Relaxed surfaces of VZrSi (P4/nmm)

Miller indices refer to the conventional cell with roughly a = 3.6 Å, c = 7.2 Å. A slab's termination, or an adsorbate's site, needn't be the most stable one. Unless it was free, the lattice is the bulk crystal's, which may come from another functional.

A (001) slab (4 Si, 4 V and 4 Zr atoms), relaxed in PBEsol:
12
Lattice="3.6485 0 0 0 3.6485 0 0 0 27.3384" pbc="T T F"
Zr 2.736 2.736 7.643
Si 0.912 0.912 8.342
V 2.736 0.912 10.06
V 0.912 2.736 10.06
Si 2.736 2.736 11.83
Zr 0.912 0.912 12.663
Zr 2.736 2.736 14.676
Si 0.912 0.912 15.508
V 2.736 0.912 17.278
V 0.912 2.736 17.278
Si 2.736 2.736 18.996
Zr 0.912 0.912 19.695

A (111) slab (10 Si, 10 V and 10 Zr atoms), relaxed in PBEsol:
30
Lattice="5.1598 0 0 2.5799 7.6291 0 0 0 25.9469" pbc="T T F"
Si 5.16 1.16 7.419
Zr 2.58 1.895 7.844
V 3.915 6.799 8.269
V 6.405 6.799 8.269
Zr 5.16 3.852 8.486
Si 2.58 4.659 8.579
Si 2.58 0.388 10.019
Zr 5.16 1.124 10.186
V 3.867 5.879 10.535
V 6.453 5.879 10.535
Zr 2.58 3.055 10.86
Si 5.16 3.786 11.151
Si 2.58 7.106 12.355
Zr 2.58 0.248 12.67
V 3.873 5.012 12.973
V 6.446 5.012 12.973
Zr 5.16 2.146 13.277
Si 2.58 2.918 13.592
Si 5.16 6.238 14.796
Zr 2.58 6.969 15.087
V 3.867 4.144 15.412
V 6.453 4.144 15.412
Zr 2.58 1.27 15.761
Si 5.16 2.006 15.928
Si 2.58 5.365 17.368
Zr 5.16 6.171 17.461
V 1.245 3.225 17.678
V 3.915 3.225 17.678
Zr 5.16 0.499 18.103
Si 2.58 1.235 18.527
